Relaxed point defects in SiC2N4 (Pn-3m)

Each is one defect in a periodic cell, named by the atoms that it adds and removes. Nearby atoms may have rearranged, and its site needn't be the most stable one. Unless it was free, the lattice is the bulk crystal's, which may come from another functional.

P in place of one C atom (C15N32PSi8, charge +1), loosely relaxed in r2SCAN:
56
Lattice="6.6413 -6.6413 -6.6413 6.6413 6.6413 -6.6413 6.6413 -6.6413 6.6413" pbc="T T T"
N 12.472 -2.649 -9.345
N 10.492 -0.762 -9.177
Si 11.647 -1.619 -8.312
N 12.72 -0.564 -7.572
N 10.879 -2.539 -7.116
C 10.181 -3.187 -6.388
N 7.542 -5.543 -6.256
N 7.353 0.92 -6.175
N 14.107 -5.935 -6.093
N 16.087 -4.038 -5.832
N 9.396 2.708 -5.681
N 9.512 -3.825 -5.605
Si 14.974 -4.991 -5.015
Si 8.278 1.666 -4.99
Si 8.423 -4.881 -4.904
N 9.18 -6.17 -4.169
N 13.902 -3.976 -4.188
N 9.116 0.493 -4.113
N 15.788 -5.957 -3.915
N 7.376 -4.107 -3.874
N 7.295 2.525 -3.932
C 9.9 -6.794 -3.421
C 13.163 -3.393 -3.442
C 9.692 -0.263 -3.383
C 6.572 3.265 -3.316
C 13.313 -10.005 -3.242
C 16.476 -6.674 -3.233
C 6.691 -3.381 -3.191
N 10.585 -7.466 -2.701
N 12.398 -2.809 -2.709
N 10.232 -1.067 -2.653
N 3.956 -0.862 -2.68
N 12.649 -9.291 -2.533
N 6.006 -2.685 -2.495
Si 11.441 -1.806 -1.777
Si 11.638 -8.276 -1.661
Si 4.971 -1.678 -1.625
N 12.573 -0.594 -1.234
N 12.535 -7.134 -0.831
N 5.901 -0.578 -0.763
N 10.749 -9.197 -0.571
N 4.067 -2.607 -0.564
N 10.852 -2.589 -0.425
C 6.709 -6.53 -0.153
C 13.266 -6.449 -0.162
P 13.036 -13.028 -0.083
C 6.68 0.055 -0.096
C 10.079 -9.932 0.105
C 3.402 -3.278 0.181
C 10.077 -3.293 0.189
N 7.35 -5.83 0.585
N 9.345 -3.974 0.847
Si 8.307 -5.003 1.688
N 9.21 -6.087 2.592
N 7.338 -4.095 2.713
C 9.912 -6.779 3.285

P in place of one C atom (C15N32PSi8, charge -1), loosely relaxed in r2SCAN:
56
Lattice="6.6413 -6.6413 -6.6413 6.6413 6.6413 -6.6413 6.6413 -6.6413 6.6413" pbc="T T T"
C 9.95 0.122 -9.934
N 12.535 -2.601 -9.313
N 10.665 -0.601 -9.286
Si 11.605 -1.61 -8.323
N 12.631 -0.66 -7.386
N 10.621 -2.539 -7.346
P 19.646 -6.399 -6.602
C 6.71 -0.053 -6.623
C 10.01 -3.215 -6.545
N 14.229 -6.112 -6.089
N 7.827 -6.161 -6.046
N 15.752 -3.837 -5.859
N 7.429 0.64 -5.948
N 9.282 2.653 -5.905
N 9.406 -3.865 -5.736
Si 8.358 -4.999 -4.997
Si 14.865 -4.986 -5.007
Si 8.32 1.663 -4.949
N 7.141 -4.044 -4.257
N 13.621 -4.238 -4.175
N 7.255 2.607 -4.051
N 15.875 -5.778 -3.918
N 9.281 0.756 -3.926
N 9.257 -5.645 -3.688
C 12.92 -3.478 -3.541
C 6.49 -3.368 -3.507
C 6.582 3.331 -3.362
C 3.262 0.037 -3.21
C 9.942 0.059 -3.185
C 9.937 -6.46 -3.12
N 12.157 -2.758 -2.951
N 5.791 -2.692 -2.782
N 12.473 -9.262 -2.665
N 10.617 -7.255 -2.508
N 3.999 -0.632 -2.53
N 10.586 -0.611 -2.425
Si 4.994 -1.7 -1.698
Si 11.68 -1.704 -1.686
Si 11.587 -8.286 -1.621
N 12.974 -1.016 -0.919
N 6.124 -0.811 -0.819
N 12.65 -7.403 -0.66
N 10.639 -9.261 -0.631
N 10.71 -2.657 -0.649
N 4.089 -2.635 -0.634
C 6.832 -0.129 -0.123
C 6.69 -6.624 -0.034
C 3.353 -3.305 0.045
C 9.884 -9.885 0.07
C 10.019 -3.329 0.065
N 7.402 -5.951 0.668
N 9.332 -4.004 0.803
Si 8.295 -4.959 1.696
N 7.234 -3.986 2.569
N 9.17 -5.924 2.757
C 6.542 -3.307 3.285

P in place of one C atom (C15N32PSi8, charge -3), loosely relaxed in r2SCAN:
56
Lattice="6.6413 -6.6413 -6.6413 6.6413 6.6413 -6.6413 6.6413 -6.6413 6.6413" pbc="T T T"
P 13.039 -0.136 -12.563
N 10.232 -0.305 -8.815
Si 11.43 -1.386 -8.011
N 12.364 -0.089 -7.164
C 10.201 2.953 -6.732
N 10.414 -1.912 -6.634
C 16.569 -3.393 -6.34
N 13.871 -5.851 -6.185
N 9.578 2.081 -6.182
C 10.022 -2.9 -6.054
N 7.505 0.27 -6.113
N 7.656 -5.756 -5.986
N 15.787 -3.982 -5.639
N 9.672 -3.88 -5.421
Si 8.349 1.426 -5.196
N 7.322 5.025 -5.034
Si 14.722 -5.094 -4.928
C 7.303 3.842 -4.891
Si 8.487 -4.952 -4.846
N 7.283 2.605 -4.686
N 15.515 -6.273 -4.07
N 13.631 -4.262 -3.971
N 9.036 0.626 -3.888
N 7.53 -3.975 -3.758
N 9.381 -5.929 -3.716
C 12.986 -3.459 -3.327
C 6.627 -3.31 -3.349
C 9.872 0.008 -3.254
C 9.881 -6.85 -3.144
C 16.221 -6.592 -3.11
C 3.2 -0.024 -3.147
N 5.694 -2.614 -2.962
N 12.31 -2.699 -2.695
N 10.666 -0.575 -2.573
N 12.316 -9.731 -2.533
N 10.378 -7.796 -2.548
N 3.733 -0.815 -2.405
Si 4.933 -1.783 -1.729
Si 11.501 -8.589 -1.602
Si 11.687 -1.542 -1.579
N 12.62 -7.514 -0.949
N 6.035 -0.822 -0.882
N 12.837 -0.734 -0.777
N 10.557 -2.479 -0.656
N 4.249 -2.849 -0.624
N 10.731 -9.403 -0.342
C 13.377 -6.942 -0.195
C 6.617 -0.022 -0.19
C 6.714 -6.315 -0.001
C 10.003 -3.129 0.184
N 7.772 -5.897 0.485
N 9.434 -3.762 1.057
Si 8.404 -4.927 1.689
N 7.162 -4.152 2.537
N 9.292 -5.875 2.773
C 6.444 -3.609 3.337

P in place of one C atom (C15N32PSi8, charge -2, atomic moments summing to 0.4 μB), loosely relaxed in r2SCAN:
56
Lattice="6.6413 -6.6413 -6.6413 6.6413 6.6413 -6.6413 6.6413 -6.6413 6.6413" pbc="T T T"
C 13.429 -3.01 -10.212
C 9.971 -0.014 -9.961
N 12.765 -2.352 -9.453
N 10.595 -0.689 -9.177
Si 11.653 -1.719 -8.358
N 10.821 -2.975 -7.65
N 12.493 -0.819 -7.2
C 10.125 -3.49 -6.783
C 16.592 -3.377 -6.726
C 10.072 3.066 -6.728
C 13.239 -6.686 -6.594
C 13.214 -0.103 -6.548
C 6.613 -0.063 -6.448
N 15.875 -4.091 -6.068
N 9.415 2.239 -6.136
N 9.468 -4.041 -5.952
N 13.894 -5.969 -5.879
N 7.375 -5.994 -5.716
N 7.265 0.61 -5.687
Si 14.944 -4.988 -4.991
Si 8.341 -4.924 -4.975
Si 8.333 1.694 -4.954
N 7.476 3.016 -4.348
N 15.964 -5.975 -4.074
N 7.567 -3.636 -4.097
N 14.083 -3.993 -3.97
N 9.348 -5.635 -3.766
N 9.147 0.95 -3.702
C 13.259 -3.304 -3.386
C 6.728 -3.091 -3.438
C 13.27 -9.896 -3.347
C 10.023 -6.423 -3.168
C 3.183 0.013 -3.162
C 9.85 0.073 -3.21
N 12.461 -2.615 -2.82
N 5.871 -2.5 -2.8
N 10.516 -0.773 -2.696
N 12.673 -9.125 -2.635
N 10.716 -7.2 -2.535
N 3.839 -0.695 -2.436
Si 4.953 -1.694 -1.668
Si 11.561 -1.688 -1.652
Si 11.634 -8.255 -1.63
N 10.49 -2.85 -0.957
N 10.629 -9.289 -0.762
N 4.127 -2.811 -0.703
N 5.935 -0.77 -0.653
N 12.585 -7.399 -0.527
N 12.417 -0.875 -0.538
C 9.885 -3.484 -0.139
N 9.269 -4.153 0.673
N 7.281 -6.044 0.771
Si 8.254 -5.007 1.683
N 7.231 -3.97 2.532
N 9.182 -5.914 2.752
P 6.672 -6.136 6.087

P in place of one C atom (C15N32PSi8, atomic moments summing to 0.6 μB), loosely relaxed in r2SCAN:
56
Lattice="6.6413 -6.6413 -6.6413 6.6413 6.6413 -6.6413 6.6413 -6.6413 6.6413" pbc="T T T"
C 9.945 0.135 -9.927
N 12.52 -2.598 -9.336
N 10.668 -0.587 -9.29
Si 11.614 -1.597 -8.335
N 12.647 -0.665 -7.394
N 10.625 -2.526 -7.346
C 6.726 -0.065 -6.631
C 10.023 -3.193 -6.543
N 14.255 -6.124 -6.102
N 7.858 -6.112 -6.014
N 7.453 0.622 -5.959
N 9.283 2.663 -5.9
N 15.743 -3.823 -5.849
N 9.425 -3.845 -5.723
Si 14.866 -4.994 -5.017
Si 8.311 1.668 -4.961
Si 8.396 -4.915 -4.927
N 7.1 -4.045 -4.284
N 13.592 -4.257 -4.198
N 7.236 2.608 -4.075
N 15.872 -5.759 -3.908
N 9.274 0.766 -3.919
N 9.246 -5.642 -3.664
C 12.909 -3.492 -3.564
C 6.461 -3.361 -3.519
C 6.567 3.329 -3.379
C 3.255 0.045 -3.187
C 9.927 0.075 -3.18
C 9.934 -6.456 -3.095
N 12.158 -2.754 -2.971
N 5.764 -2.691 -2.8
N 12.449 -9.273 -2.675
N 10.611 -7.245 -2.486
N 3.992 -0.615 -2.499
N 10.575 -0.585 -2.403
Si 11.591 -1.753 -1.737
Si 4.995 -1.691 -1.688
Si 11.592 -8.294 -1.612
N 12.929 -1.04 -0.955
N 6.16 -0.827 -0.838
N 12.663 -7.411 -0.667
N 10.647 -9.269 -0.621
N 10.709 -2.669 -0.634
N 4.101 -2.626 -0.618
C 6.859 -0.141 -0.137
P 13.163 -13.159 0.007
C 6.706 -6.632 -0.04
C 9.877 -9.877 0.078
C 3.365 -3.302 0.054
C 10.014 -3.344 0.081
N 7.424 -5.965 0.66
N 9.341 -4.012 0.825
Si 8.283 -4.972 1.709
N 7.214 -3.99 2.557
N 9.149 -5.921 2.792
C 6.522 -3.31 3.272

P in place of one C atom (C15N32PSi8, charge -1), loosely relaxed in HSE06:
56
Lattice="6.6413 -6.6413 -6.6413 6.6413 6.6413 -6.6413 6.6413 -6.6413 6.6413" pbc="T T T"
C 13.266 -3.295 -9.985
C 9.963 0.077 -9.963
N 12.591 -2.58 -9.297
N 10.676 -0.631 -9.306
Si 11.622 -1.613 -8.33
N 10.646 -2.573 -7.382
N 12.609 -0.65 -7.372
C 16.553 -3.273 -6.591
C 10.034 -3.247 -6.588
C 6.671 -0.017 -6.625
P 19.478 -6.272 -6.533
N 14.16 -6.073 -6.059
N 7.66 -6.05 -6.002
N 7.371 0.691 -5.956
N 15.804 -3.897 -5.89
N 9.272 2.645 -5.93
N 9.431 -3.903 -5.793
Si 8.37 -4.968 -4.989
Si 14.89 -4.992 -5.006
Si 8.308 1.67 -4.966
N 13.733 -4.182 -4.123
N 7.323 -3.951 -4.106
N 15.889 -5.847 -3.965
N 9.271 0.729 -3.989
N 7.295 2.622 -4.025
N 9.322 -5.732 -3.798
C 13.036 -3.437 -3.475
C 6.595 -3.313 -3.406
C 13.229 -9.955 -3.314
C 9.914 0.001 -3.27
C 9.979 -6.525 -3.192
C 3.271 0.014 -3.25
N 12.305 -2.72 -2.86
N 5.844 -2.668 -2.713
N 12.539 -9.267 -2.614
N 10.642 -7.309 -2.557
N 4 -0.658 -2.575
N 10.543 -0.714 -2.549
Si 4.984 -1.684 -1.683
Si 11.624 -1.705 -1.677
Si 11.603 -8.295 -1.62
N 10.625 -2.73 -0.75
N 12.761 -0.916 -0.793
N 6.034 -0.76 -0.759
N 12.618 -7.372 -0.655
N 4.051 -2.632 -0.661
N 10.644 -9.265 -0.645
C 6.763 -0.089 -0.082
C 6.654 -6.623 -0.008
C 9.964 -3.374 0.007
C 3.332 -3.308 0.022
N 7.344 -5.955 0.712
N 9.299 -4.029 0.775
Si 8.284 -4.971 1.698
N 7.271 -3.995 2.615
N 9.19 -5.948 2.715

P in place of one C atom (C15N32PSi8, atomic moments summing to 0.6 μB), loosely relaxed in HSE06:
56
Lattice="6.6413 -6.6413 -6.6413 6.6413 6.6413 -6.6413 6.6413 -6.6413 6.6413" pbc="T T T"
C 9.951 0.119 -9.936
N 12.538 -2.595 -9.332
N 10.672 -0.601 -9.299
Si 11.621 -1.599 -8.337
N 10.632 -2.536 -7.356
N 12.636 -0.658 -7.388
P 19.764 -6.49 -6.611
C 10.029 -3.2 -6.557
C 6.711 -0.052 -6.631
N 14.218 -6.108 -6.087
N 7.82 -6.087 -6.01
N 7.429 0.639 -5.96
N 15.765 -3.843 -5.861
N 9.277 2.664 -5.911
N 9.428 -3.852 -5.745
Si 14.879 -4.995 -5.016
Si 8.308 1.671 -4.968
Si 8.406 -4.907 -4.925
N 13.638 -4.234 -4.176
N 7.139 -4.03 -4.244
N 7.252 2.614 -4.064
N 15.881 -5.786 -3.924
N 9.268 0.758 -3.934
N 9.268 -5.673 -3.696
C 12.949 -3.479 -3.543
C 6.485 -3.351 -3.494
C 6.58 3.331 -3.372
C 3.256 0.036 -3.2
C 9.919 0.066 -3.199
C 9.948 -6.479 -3.116
N 12.208 -2.746 -2.943
N 5.787 -2.684 -2.78
N 12.472 -9.276 -2.663
N 10.62 -7.264 -2.503
N 3.988 -0.628 -2.517
N 10.565 -0.601 -2.434
Si 11.575 -1.753 -1.736
Si 4.99 -1.687 -1.685
Si 11.599 -8.298 -1.614
N 12.879 -1.011 -0.921
N 6.126 -0.807 -0.815
N 12.65 -7.397 -0.664
N 10.681 -2.677 -0.654
N 10.65 -9.273 -0.628
N 4.082 -2.625 -0.631
C 6.83 -0.126 -0.121
C 6.691 -6.629 -0.032
C 3.353 -3.301 0.044
C 9.888 -9.885 0.071
C 9.995 -3.348 0.069
N 7.4 -5.964 0.674
N 9.325 -4.015 0.812
Si 8.281 -4.977 1.708
N 7.228 -3.995 2.574
N 9.156 -5.93 2.779
C 6.538 -3.314 3.283

P in place of one C atom (C15N32PSi8, charge +1), loosely relaxed in HSE06:
56
Lattice="6.6413 -6.6413 -6.6413 6.6413 6.6413 -6.6413 6.6413 -6.6413 6.6413" pbc="T T T"
N 12.481 -2.627 -9.354
N 10.512 -0.749 -9.186
Si 11.652 -1.612 -8.311
N 12.717 -0.567 -7.553
N 10.858 -2.539 -7.142
C 10.178 -3.174 -6.395
N 7.528 -5.527 -6.191
N 7.349 0.904 -6.156
N 14.109 -5.943 -6.087
N 16.077 -4.053 -5.853
N 9.374 2.708 -5.712
N 9.516 -3.802 -5.603
Si 14.972 -4.995 -5.013
Si 8.269 1.677 -4.989
Si 8.464 -4.84 -4.852
N 13.902 -3.988 -4.182
N 9.204 -6.133 -4.127
N 9.127 0.517 -4.109
N 15.803 -5.959 -3.92
N 7.372 -4.078 -3.872
N 7.289 2.544 -3.941
C 13.143 -3.414 -3.462
C 9.918 -6.779 -3.394
C 9.7 -0.246 -3.395
C 6.571 3.282 -3.323
C 13.304 -9.999 -3.247
C 16.488 -6.67 -3.238
C 6.681 -3.356 -3.193
N 10.603 -7.458 -2.693
N 12.364 -2.836 -2.742
N 10.25 -1.045 -2.671
N 3.959 -0.838 -2.66
N 12.642 -9.286 -2.543
N 5.989 -2.664 -2.511
Si 11.41 -1.859 -1.807
Si 11.64 -8.284 -1.648
Si 4.972 -1.664 -1.612
N 12.507 -0.597 -1.213
N 12.552 -7.16 -0.808
N 5.9 -0.574 -0.746
N 10.736 -9.21 -0.581
N 4.051 -2.601 -0.572
N 10.815 -2.622 -0.458
C 6.703 -6.539 -0.137
C 13.273 -6.464 -0.147
C 6.682 0.056 -0.087
C 10.07 -9.946 0.094
C 3.388 -3.277 0.166
C 10.051 -3.321 0.174
N 7.341 -5.851 0.612
N 9.328 -3.994 0.84
Si 8.294 -5.013 1.701
N 9.205 -6.078 2.62
N 7.328 -4.092 2.716
C 9.913 -6.768 3.302
P 6.623 -6.492 6.445

P in place of one C atom (C15N32PSi8, charge -3), loosely relaxed in HSE06:
56
Lattice="6.6413 -6.6413 -6.6413 6.6413 6.6413 -6.6413 6.6413 -6.6413 6.6413" pbc="T T T"
P 13.032 -0.151 -12.537
N 10.256 -0.305 -8.816
Si 11.442 -1.408 -8.019
N 12.345 -0.109 -7.132
N 10.397 -1.917 -6.662
C 10.183 2.956 -6.745
C 16.547 -3.398 -6.369
N 9.561 2.089 -6.194
N 13.852 -5.868 -6.15
C 10.008 -2.897 -6.08
N 7.509 0.262 -6.114
N 7.649 -5.777 -5.963
N 15.771 -3.996 -5.676
N 9.652 -3.873 -5.45
Si 8.349 1.423 -5.196
N 7.302 5.001 -5.066
Si 14.725 -5.095 -4.92
Si 8.487 -4.951 -4.856
C 7.293 3.827 -4.895
N 7.286 2.593 -4.673
N 15.548 -6.246 -4.057
N 13.65 -4.233 -3.977
N 9.064 0.619 -3.908
N 7.535 -3.982 -3.751
N 9.395 -5.918 -3.728
C 13.003 -3.444 -3.322
C 6.646 -3.308 -3.337
C 9.882 0.002 -3.258
C 9.894 -6.831 -3.153
C 3.214 -0.016 -3.156
C 16.248 -6.582 -3.103
N 5.729 -2.605 -2.939
N 12.337 -2.692 -2.678
N 10.397 -7.77 -2.557
N 10.663 -0.587 -2.572
N 12.325 -9.708 -2.545
N 3.758 -0.804 -2.425
Si 4.935 -1.78 -1.726
Si 11.496 -8.58 -1.608
Si 11.688 -1.542 -1.569
N 12.597 -7.516 -0.913
N 6.014 -0.821 -0.852
N 12.814 -0.733 -0.751
N 10.552 -2.489 -0.665
N 4.215 -2.844 -0.645
N 10.697 -9.408 -0.379
C 13.37 -6.946 -0.181
C 6.601 -0.026 -0.165
C 6.691 -6.327 0.021
C 9.998 -3.137 0.172
N 7.742 -5.902 0.508
N 9.431 -3.776 1.035
Si 8.407 -4.929 1.687
N 7.202 -4.128 2.567
N 9.304 -5.872 2.766
C 6.462 -3.59 3.343

P in place of one C atom (C15N32PSi8, charge -2, atomic moments summing to 0.4 μB), loosely relaxed in HSE06:
56
Lattice="6.6413 -6.6413 -6.6413 6.6413 6.6413 -6.6413 6.6413 -6.6413 6.6413" pbc="T T T"
C 13.388 -3.091 -10.141
N 12.731 -2.416 -9.396
N 10.611 -0.679 -9.21
Si 11.639 -1.693 -8.347
N 10.77 -2.875 -7.57
N 12.497 -0.744 -7.252
C 10.102 -3.406 -6.698
C 16.598 -3.355 -6.693
C 10.045 3.16 -6.7
C 13.216 -0.06 -6.573
C 6.634 -0.054 -6.508
N 9.383 2.358 -6.093
N 15.888 -4.056 -6.024
N 13.935 -5.96 -5.919
N 9.467 -3.95 -5.851
N 7.406 -5.953 -5.798
N 7.297 0.633 -5.778
Si 14.948 -4.986 -4.989
Si 8.335 -4.944 -4.976
Si 8.335 1.679 -4.96
N 7.419 2.895 -4.25
N 15.942 -5.993 -4.081
N 14.077 -4.005 -3.978
N 7.54 -3.741 -3.997
N 9.355 -5.713 -3.808
N 9.183 0.877 -3.781
C 13.241 -3.352 -3.38
C 6.71 -3.153 -3.376
C 13.271 -9.933 -3.325
C 16.607 -6.657 -3.335
C 9.858 0.003 -3.261
C 10.027 -6.484 -3.199
C 3.216 0.014 -3.209
N 12.425 -2.713 -2.795
N 5.863 -2.533 -2.759
N 10.5 -0.848 -2.732
N 12.641 -9.193 -2.62
N 10.72 -7.257 -2.566
N 3.888 -0.668 -2.483
Si 4.96 -1.671 -1.671
Si 11.583 -1.693 -1.66
Si 11.636 -8.276 -1.636
N 10.527 -2.829 -0.895
N 10.635 -9.273 -0.728
N 4.097 -2.723 -0.678
N 5.937 -0.718 -0.682
N 12.607 -7.397 -0.575
N 12.466 -0.837 -0.636
C 9.892 -3.451 -0.103
C 6.617 -0.017 0.018
N 9.243 -4.098 0.695
N 7.283 -6.025 0.762
Si 8.26 -5.001 1.678
N 7.261 -3.987 2.568
N 9.207 -5.945 2.691
P 6.651 -6.057 6.027

One N vacancy (C16N31Si8, charge +1), loosely relaxed in r2SCAN:
55
Lattice="6.6413 -6.6413 -6.6413 6.6413 6.6413 -6.6413 6.6413 -6.6413 6.6413" pbc="T T T"
N 12.568 -2.688 -9.264
N 10.603 -0.71 -9.274
Si 11.578 -1.7 -8.305
N 10.558 -2.716 -7.355
N 12.534 -0.747 -7.273
C 9.797 -3.478 -6.819
C 16.499 -3.29 -6.661
C 9.991 3.217 -6.663
C 6.961 -6.313 -6.338
N 9.016 -4.256 -6.283
N 13.784 -5.893 -5.875
N 15.795 -3.965 -5.943
N 7.386 0.507 -5.882
N 9.313 2.519 -5.941
Si 8.139 -5.145 -5.174
Si 14.834 -4.938 -4.94
Si 8.343 1.553 -4.94
N 9.026 -6.258 -4.3
N 7.029 -4.265 -4.282
N 15.807 -5.931 -3.972
N 7.349 2.525 -3.969
N 13.909 -3.918 -3.906
N 9.362 0.624 -3.907
C 9.789 -6.803 -3.511
C 6.484 -3.495 -3.5
C 16.522 -6.641 -3.299
C 6.638 3.236 -3.293
C 13.417 -3.144 -3.125
C 10.136 0.128 -3.129
N 12.535 -9.272 -2.691
N 10.536 -7.349 -2.742
N 5.942 -2.742 -2.734
N 4.013 -0.756 -2.698
N 12.929 -2.353 -2.328
N 10.927 -0.365 -2.334
Si 11.551 -8.295 -1.719
Si 4.991 -1.73 -1.715
Si 11.832 -1.452 -1.444
N 12.504 -7.272 -0.751
N 10.564 -9.26 -0.74
N 4.023 -2.724 -0.746
N 6 -0.769 -0.746
N 12.925 -0.349 -0.364
N 10.956 -2.327 -0.32
C 6.65 -6.634 -0.056
C 13.265 -6.702 0.004
C 6.573 -0.011 0.009
C 10.161 -3.122 0.168
N 7.408 -5.878 0.517
N 9.385 -3.898 0.663
Si 8.35 -4.933 1.575
N 7.351 -3.968 2.548
N 9.314 -5.935 2.55
C 9.987 -6.665 3.245
C 6.623 -3.296 3.247

One N vacancy (C16N31Si8, charge -1), loosely relaxed in r2SCAN:
55
Lattice="6.6413 -6.6413 -6.6413 6.6413 6.6413 -6.6413 6.6413 -6.6413 6.6413" pbc="T T T"
N 12.672 -2.52 -9.438
N 10.71 -0.608 -9.381
Si 11.733 -1.548 -8.433
N 12.777 -0.494 -7.62
N 10.86 -2.479 -7.391
C 10.001 3.279 -6.659
C 16.559 -3.29 -6.618
C 10.316 -3.019 -6.434
N 13.872 -5.912 -5.968
N 15.774 -3.946 -5.977
N 7.332 0.63 -5.992
N 9.315 2.513 -6.027
C 18.917 -7.398 -5.824
N 9.784 -3.553 -5.5
Si 8.545 -4.785 -5.052
Si 14.864 -4.963 -5.013
Si 8.308 1.607 -5.049
N 15.836 -5.929 -4.062
N 9.255 0.625 -4.061
N 7.371 2.594 -4.085
N 13.896 -4.014 -4.012
N 7.667 -3.76 -3.869
N 9.548 -5.654 -3.84
C 16.606 -6.586 -3.405
C 6.702 3.366 -3.441
C 10.061 -6.595 -3.309
C 13.282 -3.289 -3.282
C 6.742 -3.232 -3.327
C 3.347 0.047 -3.26
C 9.97 -0.015 -3.343
C 13.347 -9.976 -3.231
N 10.566 -7.594 -2.787
N 5.764 -2.703 -2.79
N 10.714 -0.622 -2.608
N 12.677 -9.33 -2.472
N 12.709 -2.535 -2.528
N 4.001 -0.613 -2.499
Si 11.571 -8.32 -1.694
Si 11.425 -1.841 -1.715
Si 5.007 -1.714 -1.708
N 10.308 -2.985 -1.205
N 12.444 -7.2 -0.78
N 6.093 -0.826 -0.769
N 10.693 -9.268 -0.609
N 4.05 -2.608 -0.645
C 9.74 -3.54 -0.287
N 12.059 -1.108 -0.289
C 6.686 -6.592 -0.058
C 13.214 -6.618 -0.063
C 6.652 -0.045 -0.046
N 9.16 -4.107 0.598
N 7.236 -6.05 0.873
Si 8.274 -5.023 1.699
N 9.34 -5.917 2.622
N 7.396 -3.977 2.658

One N vacancy (C16N31Si8, atomic moments summing to 0.5 μB), loosely relaxed in r2SCAN:
55
Lattice="6.6413 -6.6413 -6.6413 6.6413 6.6413 -6.6413 6.6413 -6.6413 6.6413" pbc="T T T"
N 12.549 -2.691 -9.242
N 10.579 -0.723 -9.224
Si 11.551 -1.728 -8.258
N 10.551 -2.739 -7.319
N 12.515 -0.76 -7.238
C 9.778 -3.518 -6.8
C 13.277 -0.006 -6.667
C 9.995 3.253 -6.662
C 16.53 -3.297 -6.643
C 6.831 -6.144 -6.453
N 9.003 -4.299 -6.286
N 13.82 -5.898 -5.884
N 15.828 -3.975 -5.923
N 7.383 0.558 -5.896
N 9.305 2.563 -5.943
Si 8.029 -5.255 -5.262
Si 14.848 -4.937 -4.925
Si 8.347 1.585 -4.937
N 7.005 -4.301 -4.287
N 9.058 -6.169 -4.233
N 15.812 -5.943 -3.952
N 7.342 2.564 -3.978
N 13.909 -3.924 -3.921
N 9.362 0.666 -3.917
C 9.8 -6.769 -3.482
C 6.488 -3.523 -3.511
C 16.516 -6.653 -3.267
C 6.625 3.256 -3.288
C 13.401 -3.141 -3.147
C 10.128 0.122 -3.15
N 12.557 -9.267 -2.685
N 10.548 -7.359 -2.727
N 5.967 -2.747 -2.736
N 4.055 -0.734 -2.702
N 12.899 -2.353 -2.37
N 10.896 -0.424 -2.381
Si 11.557 -8.286 -1.721
Si 5.028 -1.737 -1.735
Si 11.897 -1.389 -1.386
N 6.039 -0.768 -0.764
N 10.59 -9.262 -0.721
N 12.523 -7.275 -0.746
N 4.043 -2.699 -0.741
N 10.911 -2.349 -0.383
N 12.948 -0.482 -0.329
C 13.273 -6.679 -0.001
C 6.609 -0.013 -0.004
C 10.135 -3.135 0.123
N 7.398 -5.895 0.546
N 9.362 -3.917 0.636
Si 8.361 -4.934 1.573
N 9.33 -5.942 2.54
N 7.361 -3.974 2.554
C 10.013 -6.658 3.24
C 6.638 -3.299 3.255

One N vacancy (C16N31Si8, charge +1), relaxed in HSE06:
55
Lattice="6.6413 -6.6413 -6.6413 6.6413 6.6413 -6.6413 6.6413 -6.6413 6.6413" pbc="T T T"
N 12.564 -2.685 -9.264
N 10.602 -0.715 -9.268
Si 11.579 -1.702 -8.295
N 10.553 -2.724 -7.355
N 12.538 -0.743 -7.271
C 9.798 -3.48 -6.811
C 16.511 -3.292 -6.656
C 9.989 3.228 -6.657
C 6.951 -6.329 -6.344
N 9.024 -4.255 -6.267
N 13.809 -5.901 -5.891
N 15.812 -3.969 -5.939
N 7.381 0.529 -5.892
N 9.31 2.534 -5.939
Si 8.132 -5.151 -5.172
Si 14.848 -4.944 -4.94
Si 8.336 1.567 -4.941
N 9.029 -6.247 -4.281
N 7.038 -4.259 -4.274
N 15.823 -5.937 -3.97
N 7.344 2.541 -3.971
N 13.923 -3.917 -3.91
N 9.363 0.643 -3.911
C 9.793 -6.797 -3.501
C 6.488 -3.491 -3.497
C 16.531 -6.647 -3.296
C 6.633 3.247 -3.295
C 13.413 -3.149 -3.141
C 10.131 0.132 -3.143
N 12.543 -9.266 -2.69
N 10.538 -7.348 -2.74
N 5.938 -2.743 -2.738
N 4.018 -0.743 -2.694
N 12.905 -2.365 -2.355
N 10.915 -0.378 -2.357
Si 11.557 -8.292 -1.714
Si 4.991 -1.726 -1.715
Si 11.815 -1.465 -1.46
N 12.515 -7.27 -0.751
N 10.572 -9.261 -0.732
N 4.023 -2.715 -0.735
N 6.007 -0.764 -0.75
N 10.927 -2.355 -0.357
N 12.918 -0.362 -0.37
C 13.269 -6.691 -0.001
C 6.646 -6.637 -0.042
C 6.589 -0.012 0
C 10.143 -3.14 0.154
N 7.396 -5.889 0.543
N 9.376 -3.908 0.668
Si 8.345 -4.938 1.586
N 9.313 -5.935 2.559
N 7.348 -3.968 2.556
C 9.988 -6.659 3.251
C 6.625 -3.294 3.251
